Relaxed crystal structures

Ag2Ga2TeSe3 (C2), relaxed in HSE06+D3:
{"group": "C2", "cell": {"a": 12.545, "b": 5.964, "c": 6.095, "beta": 117.81}, "sites": [["Ag", "4c", 0.1338, 0, 0.8717], ["Ga", "4c", 0.1276, 0.4777, 0.3861], ["Te", "2a", 0, 0.7175, 0], ["Se", "2b", 0, 0.2603, 0.5], ["Se", "4c", 0.2499, 0.2313, 0.2846]]}

AgCd2GaSe4 (Pmn21), relaxed in HSE06+D3:
{"group": "Pmn2_1", "cell": {"a": 8.418, "b": 7.159, "c": 6.868}, "sites": [["Cd", "4b", 0.2532, 0.3255, 0], ["Ag", "2a", 0, 0.8429, -0.0048], ["Ga", "2a", 0, 0.1769, 0.4946], ["Se", "2a", 0, 0.1789, 0.8432], ["Se", "2a", 0, 0.8623, 0.3766], ["Se", "4b", 0.2372, 0.3254, 0.3816]]}

AgHg2GaTe4 (Pmn21), relaxed in HSE06+D3:
{"group": "Pmn2_1", "cell": {"a": 8.917, "b": 7.653, "c": 7.323}, "sites": [["Hg", "4b", 0.2528, 0.3218, 0], ["Ag", "2a", 0, 0.8368, -0.006], ["Ga", "2a", 0, 0.1799, 0.4924], ["Te", "2a", 0, 0.1666, 0.8471], ["Te", "2a", 0, 0.8613, 0.368], ["Te", "4b", 0.2434, 0.3316, 0.379]]}

AgGaTeSe (Pmm2), relaxed in r2SCAN:
{"group": "Pmm2", "cell": {"a": 4.078, "b": 4.243, "c": 6.411}, "sites": [["Ag", "1a", 0, 0, 0], ["Te", "1c", 0.5, 0, 0.2944], ["Ga", "1d", 0.5, 0.5, 0.5368], ["Se", "1b", 0, 0.5, 0.7575]]}

AgHgGaTe3 (Cm), relaxed in HSE06+D3:
{"group": "Cm", "cell": {"a": 14.665, "b": 4.377, "c": 6.365, "beta": 115.68}, "sites": [["Ag", "2a", 0, 0, 0], ["Hg", "2a", 0.3289, 0, 0.332], ["Ga", "2a", 0.6598, 0, 0.6758], ["Te", "2a", 0.1602, 0, 0.4346], ["Te", "2a", 0.5014, 0, 0.7477], ["Te", "2a", 0.8249, 0, 0.0582]]}

AgHg2GaTe4 (Pm), relaxed in HSE06+D3:
{"group": "Pm", "cell": {"a": 8.879, "b": 4.437, "c": 6.374, "beta": 89.99}, "sites": [["Ag", "1a", 0, 0, 0], ["Ga", "1b", 0.2342, 0.5, 0.526], ["Hg", "1a", 0.4787, 0, 0.0209], ["Hg", "1b", 0.7487, 0.5, 0.4933], ["Te", "1b", -0.0017, 0.5, 0.7567], ["Te", "1a", 0.2303, 0, 0.2886], ["Te", "1b", 0.4803, 0.5, 0.749], ["Te", "1a", 0.7442, 0, 0.2379]]}

Ag2HgGa2Te5 (Cm), relaxed in HSE06+D3:
{"group": "Cm", "cell": {"a": 22.748, "b": 4.33, "c": 6.357, "beta": 106.16}, "sites": [["Ag", "2a", 0, 0, 0], ["Ag", "2a", 0.1998, 0, 0.2034], ["Hg", "2a", 0.4054, 0, 0.4043], ["Ga", "2a", 0.6011, 0, 0.5993], ["Ga", "2a", 0.7951, 0, 0.8018], ["Te", "2a", 0.0994, 0, 0.3601], ["Te", "2a", 0.2999, 0, 0.5642], ["Te", "2a", 0.5075, 0, 0.7512], ["Te", "2a", 0.6982, 0, 0.9372], ["Te", "2a", 0.8941, 0, 0.1223]]}

AgHg2GaTe4 (Cm), relaxed in HSE06+D3:
{"group": "Cm", "cell": {"a": 14.769, "b": 4.433, "c": 7.772, "beta": 99.01}, "sites": [["Ag", "2a", 0, 0, 0], ["Hg", "2a", 0.2424, 0, 0.7536], ["Ga", "2a", 0.5011, 0, 0.4815], ["Hg", "2a", 0.7502, 0, 0.2475], ["Te", "2a", 0.0515, 0, 0.6694], ["Te", "2a", 0.3222, 0, 0.443], ["Te", "2a", 0.5612, 0, 0.1896], ["Te", "2a", 0.8126, 0, 0.9333]]}

AgGa2SbTe2 (Cmc21), relaxed in HSE06+D3:
{"group": "Cmc2_1", "cell": {"a": 4.245, "b": 22.769, "c": 7.134}, "sites": [["Ag", "4a", 0, 0.0584, 0], ["Ga", "4a", 0, 0.3835, -0.0153], ["Ga", "4a", 0, 0.7245, -0.0338], ["Te", "4a", 0, 0.0567, 0.3798], ["Te", "4a", 0, 0.3831, 0.3491], ["Sb", "4a", 0, 0.7215, 0.3377]]}

AgHgGaTe3 (C2221), relaxed in HSE06+D3:
{"group": "C222_1", "cell": {"a": 6.472, "b": 18.574, "c": 6.124}, "sites": [["Ag", "4b", 0, 0.079, 0.25], ["Ga", "4b", 0, 0.4188, 0.25], ["Hg", "4b", 0, 0.7333, 0.25], ["Te", "4a", 0.2721, 0, 0], ["Te", "8c", 0.2424, 0.1605, 0.5294]]}

AgHgGaTe3 (Cc), relaxed in HSE06+D3:
{"group": "Cc", "cell": {"a": 7.596, "b": 13.426, "c": 7.571, "beta": 107.95}, "sites": [["Ag", "4a", 0, 0.0861, 0], ["Ga", "4a", 0.0138, 0.42, 0.0116], ["Hg", "4a", -0.0122, 0.7484, -0.0068], ["Te", "4a", 0.3807, 0.0743, 0.1438], ["Te", "4a", 0.368, 0.419, 0.1219], ["Te", "4a", 0.3768, 0.7597, 0.1095]]}
